Relaxed structures from a DFT study of the etch step (*O)2SiF2 + HF(g) → (*O)SiF3 + *OH (HF breaking the Si-O back bond) on amorphous SiO2 with 4.1 OH per nm²

They can include metastable forms and reference structures, such as a clean host or a free molecule. Learned potentials proposed many of the starting structures, and made any amorphous part.

A slab (F3H11O58Si29), relaxed in r2SCAN+rVV10 with the first 34 atoms held:
101
Lattice="12.0481 0 0 -0.1842 12.0409 0 0 0 25" pbc="T T F"
H 6.495 8.504 6
H 1.397 2.37 6.221
H 5.891 4.253 6.189
H 11.44 11.547 6.235
O 0.269 11.591 6.618
O 0.771 2.226 6.933
O 8.161 3.645 7.092
H 10.633 4.226 7.212
Si 6.606 3.958 7.436
Si 6.571 8.685 7.449
Si 0.771 0.764 7.654
O 7.192 10.182 7.744
H 2.94 4.14 7.884
Si 9.444 3.98 8.027
O 5.941 2.668 8.148
O 7.549 7.546 8.092
O 5.076 8.57 8.086
O 2.237 0.405 8.21
O 6.488 5.182 8.481
O 9.145 0.083 8.704
O 11.695 0.874 8.784
O 9.067 5.368 8.81
O 3.884 10.753 8.875
O 9.703 2.679 8.951
Si 7.654 6.183 8.968
Si 7.948 10.878 9.001
Si 3.326 0.06 9.347
Si 10.2 1.178 9.301
Si 4.285 9.267 9.312
O 8.806 9.659 9.647
O 2.968 8.441 9.835
O 6.863 11.426 10.101
O 5.329 9.28 10.562
O 2.308 11.819 10.685
Si 3.016 4.297 9.329
O 3.017 5.893 9.463
O 4.471 1.164 9.658
Si 5.363 2.514 9.665
O 4.385 3.748 9.988
O 1.805 3.594 10.146
O 7.306 6.459 10.518
Si 2.849 7.022 10.574
O 6.534 2.622 10.794
O 10.344 1.099 10.903
Si 9.184 9.487 11.222
O 1.404 6.79 11.276
O 11.731 3.287 11.538
O 10.66 10.026 11.51
O 4.129 7.036 11.584
Si 1.301 3.316 11.663
O 8.999 7.973 11.743
Si 7.086 11.501 11.707
O 9.04 3.182 11.766
Si 10.455 2.372 11.909
Si 7.656 7.091 11.95
Si 4.963 8.404 11.922
Si 7.604 2.441 12.001
Si 2.001 0.288 12.137
O 7.953 0.867 12.054
O 8.147 10.356 12.107
O 1.954 1.922 12.208
O 0.315 11.816 12.356
O 6.4 7.952 12.523
O 1.704 4.577 12.633
Si 1.173 6.119 12.742
O 5.834 11.34 12.714
Si 11.405 10.618 12.818
O 3.984 9.259 12.872
O 7.982 5.931 13.025
O 11.706 6.116 13.342
O 2.74 11.613 13.261
O 10.74 1.849 13.399
O 0.21 9.36 13.367
O 7.102 2.806 13.498
O 1.925 7.192 13.718
O 10.343 11.271 13.88
Si 3.361 10.284 13.967
H 7.936 10.335 14.341
Si 1.134 8.477 14.367
Si 5.931 11.328 14.373
Si 10.288 0.746 14.482
Si 8.586 5.701 14.482
F 9.234 4.266 14.571
O 8.742 1.039 14.831
O 6.183 0.804 14.899
Si 7.364 1.904 14.859
Si 11.333 6.462 14.914
O 9.726 6.744 14.91
O 2.268 9.5 14.884
O 7.138 10.382 14.876
O 4.549 10.732 14.943
O 0.083 7.794 15.406
F 7.406 5.801 15.531
O 11.241 0.986 15.767
H 11.423 4.38 15.761
O 11.756 5.269 15.909
O 7.368 2.824 16.17
H 5.87 5.214 16.24
H 6.546 3.255 16.444
H 10.992 0.614 16.615
F 5.295 4.572 16.593

A slab (F3H11O58Si29), relaxed in r2SCAN+rVV10 with the first 34 atoms held:
101
Lattice="12.0481 0 0 -0.1842 12.0409 0 0 0 25" pbc="T T F"
H 6.495 8.504 6
H 1.397 2.37 6.221
H 5.891 4.253 6.189
H 11.44 11.547 6.235
O 0.269 11.591 6.618
O 0.771 2.226 6.933
O 8.161 3.645 7.092
H 10.633 4.226 7.212
Si 6.606 3.958 7.436
Si 6.571 8.685 7.449
Si 0.771 0.764 7.654
O 7.192 10.182 7.744
H 2.94 4.14 7.884
Si 9.444 3.98 8.027
O 5.941 2.668 8.148
O 7.549 7.546 8.092
O 5.076 8.57 8.086
O 2.237 0.405 8.21
O 6.488 5.182 8.481
O 9.145 0.083 8.704
O 11.695 0.874 8.784
O 9.067 5.368 8.81
O 3.884 10.753 8.875
O 9.703 2.679 8.951
Si 7.654 6.183 8.968
Si 7.948 10.878 9.001
Si 3.326 0.06 9.347
Si 10.2 1.178 9.301
Si 4.285 9.267 9.312
O 8.806 9.659 9.647
O 2.968 8.441 9.835
O 6.863 11.426 10.101
O 5.329 9.28 10.562
O 2.308 11.819 10.685
Si 3.022 4.298 9.325
O 3.028 5.893 9.461
O 4.469 1.164 9.656
Si 5.361 2.513 9.661
O 4.386 3.748 9.988
O 1.809 3.589 10.134
O 7.29 6.434 10.52
Si 2.852 7.022 10.57
O 6.531 2.619 10.786
O 10.343 1.107 10.904
Si 9.174 9.482 11.228
O 1.397 6.781 11.257
O 11.729 3.304 11.51
O 10.641 10.026 11.54
Si 1.298 3.31 11.646
O 4.121 7.041 11.592
O 9.031 3.192 11.739
O 9 7.95 11.692
Si 7.082 11.496 11.714
Si 10.452 2.394 11.893
Si 7.66 7.083 11.94
Si 4.967 8.405 11.927
Si 7.603 2.444 11.987
Si 1.982 0.28 12.129
O 7.944 0.87 12.061
O 8.126 10.341 12.103
O 1.938 1.917 12.203
O 0.298 11.807 12.324
O 6.404 7.937 12.522
O 1.713 4.569 12.619
Si 1.173 6.107 12.717
O 5.836 11.337 12.731
Si 11.382 10.634 12.842
O 4 9.259 12.892
O 8.019 5.937 13.027
O 11.704 6.069 13.329
O 2.703 11.596 13.258
O 10.735 1.916 13.397
O 0.187 9.378 13.408
O 7.102 2.839 13.48
O 1.903 7.187 13.699
O 10.378 11.361 13.897
Si 3.347 10.284 13.973
Si 1.118 8.469 14.367
F 9.297 9.029 14.362
Si 5.912 11.352 14.393
Si 10.291 0.816 14.488
F 9.319 4.195 14.482
Si 8.599 5.594 14.465
H 7.847 10.097 14.521
H 9.439 8.149 14.694
O 8.738 1.082 14.833
Si 7.358 1.93 14.837
O 6.17 0.844 14.886
Si 11.387 6.372 14.913
O 2.268 9.471 14.889
O 9.754 6.631 14.964
O 7.076 10.436 14.991
O 4.505 10.791 14.95
O 0.08 7.736 15.401
F 7.441 5.621 15.52
H 11.557 4.27 15.702
O 11.226 1.109 15.78
O 11.83 5.173 15.886
O 7.366 2.866 16.147
H 6.727 3.575 16.232
H 11.011 0.685 16.612

A slab (F3H11O58Si29), relaxed in r2SCAN+rVV10 with the first 34 atoms held:
101
Lattice="12.0481 0 0 -0.1842 12.0409 0 0 0 25" pbc="T T F"
H 6.495 8.504 6
H 1.397 2.37 6.221
H 5.891 4.253 6.189
H 11.44 11.547 6.235
O 0.269 11.591 6.618
O 0.771 2.226 6.933
O 8.161 3.645 7.092
H 10.633 4.226 7.212
Si 6.606 3.958 7.436
Si 6.571 8.685 7.449
Si 0.771 0.764 7.654
O 7.192 10.182 7.744
H 2.94 4.14 7.884
Si 9.444 3.98 8.027
O 5.941 2.668 8.148
O 7.549 7.546 8.092
O 5.076 8.57 8.086
O 2.237 0.405 8.21
O 6.488 5.182 8.481
O 9.145 0.083 8.704
O 11.695 0.874 8.784
O 9.067 5.368 8.81
O 3.884 10.753 8.875
O 9.703 2.679 8.951
Si 7.654 6.183 8.968
Si 7.948 10.878 9.001
Si 3.326 0.06 9.347
Si 10.2 1.178 9.301
Si 4.285 9.267 9.312
O 8.806 9.659 9.647
O 2.968 8.441 9.835
O 6.863 11.426 10.101
O 5.329 9.28 10.562
O 2.308 11.819 10.685
Si 3.016 4.299 9.329
O 3.026 5.894 9.457
O 4.472 1.161 9.658
Si 5.359 2.513 9.661
O 4.383 3.745 9.988
O 1.804 3.6 10.15
O 7.309 6.457 10.519
Si 2.855 7.02 10.572
O 6.539 2.613 10.782
O 10.339 1.094 10.904
Si 9.187 9.481 11.22
O 1.409 6.784 11.268
O 11.734 3.272 11.549
O 10.661 10.027 11.504
O 4.134 7.034 11.581
Si 1.305 3.317 11.668
O 9.001 7.97 11.744
Si 7.089 11.498 11.706
O 9.042 3.181 11.758
Si 10.455 2.365 11.914
Si 4.966 8.4 11.923
Si 7.608 2.443 11.984
Si 7.658 7.084 11.956
Si 2.003 0.289 12.138
O 7.949 0.866 12.074
O 8.148 10.353 12.106
O 1.961 1.923 12.209
O 0.312 11.824 12.357
O 6.407 7.961 12.52
O 1.695 4.579 12.638
Si 1.173 6.125 12.737
O 5.836 11.335 12.712
Si 11.401 10.624 12.812
O 3.988 9.259 12.872
O 7.98 5.93 13.033
O 11.699 6.129 13.321
O 2.741 11.61 13.26
O 10.71 1.848 13.413
O 0.205 9.373 13.373
O 7.095 2.819 13.477
O 1.918 7.203 13.709
O 10.322 11.279 13.856
Si 3.36 10.28 13.967
H 7.881 10.206 14.247
Si 1.129 8.483 14.368
Si 5.938 11.307 14.367
Si 10.272 0.729 14.494
Si 8.551 5.722 14.512
F 9.194 4.276 14.607
Si 7.338 1.917 14.816
O 6.203 0.782 14.912
O 8.751 1.12 14.899
Si 11.319 6.475 14.89
O 9.718 6.759 14.897
O 2.267 9.501 14.885
O 7.167 10.393 14.864
O 4.552 10.73 14.942
O 0.076 7.795 15.401
F 4.859 4.351 15.496
H 11.484 4.371 15.587
F 7.396 5.827 15.56
H 5.716 4.043 15.703
O 11.222 0.779 15.8
O 11.736 5.254 15.865
O 7.142 2.962 16.054
H 10.99 1.351 16.531
H 6.957 2.578 16.915

A slab (F3H11O58Si29), relaxed in r2SCAN+rVV10 with the first 34 atoms held:
101
Lattice="12.0481 0 0 -0.1842 12.0409 0 0 0 25" pbc="T T F"
H 6.495 8.504 6
H 1.397 2.37 6.221
H 5.891 4.253 6.189
H 11.44 11.547 6.235
O 0.269 11.591 6.618
O 0.771 2.226 6.933
O 8.161 3.645 7.092
H 10.633 4.226 7.212
Si 6.606 3.958 7.436
Si 6.571 8.685 7.449
Si 0.771 0.764 7.654
O 7.192 10.182 7.744
H 2.94 4.14 7.884
Si 9.444 3.98 8.027
O 5.941 2.668 8.148
O 7.549 7.546 8.092
O 5.076 8.57 8.086
O 2.237 0.405 8.21
O 6.488 5.182 8.481
O 9.145 0.083 8.704
O 11.695 0.874 8.784
O 9.067 5.368 8.81
O 3.884 10.753 8.875
O 9.703 2.679 8.951
Si 7.654 6.183 8.968
Si 7.948 10.878 9.001
Si 3.326 0.06 9.347
Si 10.2 1.178 9.301
Si 4.285 9.267 9.312
O 8.806 9.659 9.647
O 2.968 8.441 9.835
O 6.863 11.426 10.101
O 5.329 9.28 10.562
O 2.308 11.819 10.685
Si 3.012 4.298 9.33
O 3.009 5.893 9.473
O 4.47 1.165 9.658
Si 5.362 2.515 9.667
O 4.381 3.747 9.987
O 1.799 3.599 10.149
O 7.307 6.455 10.52
Si 2.847 7.026 10.581
O 6.524 2.626 10.807
O 10.342 1.096 10.902
Si 9.193 9.486 11.217
O 1.401 6.799 11.289
O 11.723 3.284 11.544
O 10.678 10.008 11.492
O 4.123 7.042 11.593
Si 1.292 3.315 11.663
O 9.01 7.968 11.735
Si 7.096 11.488 11.715
O 9.036 3.18 11.764
Si 10.449 2.365 11.913
Si 7.66 7.101 11.945
Si 4.965 8.408 11.925
Si 7.604 2.435 12.003
Si 1.996 0.292 12.131
O 7.949 0.864 12.059
O 8.164 10.357 12.084
O 1.952 1.926 12.209
O 0.311 11.816 12.332
O 6.4 7.951 12.52
O 1.688 4.577 12.64
Si 1.165 6.12 12.747
O 5.845 11.333 12.73
Si 11.419 10.605 12.796
O 3.987 9.264 12.88
O 7.994 5.949 13.032
O 0.243 9.351 13.334
O 2.726 11.617 13.261
O 10.727 1.839 13.402
O 11.692 6.123 13.351
O 7.127 2.796 13.515
O 1.919 7.174 13.742
O 10.382 11.243 13.88
Si 3.36 10.296 13.966
Si 1.143 8.483 14.362
Si 5.946 11.315 14.386
Si 10.319 0.71 14.479
F 9.35 4.303 14.508
Si 8.603 5.692 14.475
O 7.151 10.323 14.731
O 6.241 0.779 14.947
O 8.779 1.005 14.86
Si 7.415 1.884 14.863
Si 11.338 6.479 14.919
O 9.714 6.786 14.941
O 2.274 9.501 14.888
O 4.534 10.767 14.945
O 0.069 7.824 15.401
F 7.453 5.669 15.545
H 7.644 10.211 15.548
O 11.292 0.962 15.747
H 11.437 4.401 15.772
H 9.302 8.354 15.794
O 11.745 5.297 15.929
O 7.433 2.828 16.166
H 6.896 3.622 16.189
F 9.096 9.115 16.302
H 11.291 0.332 16.47
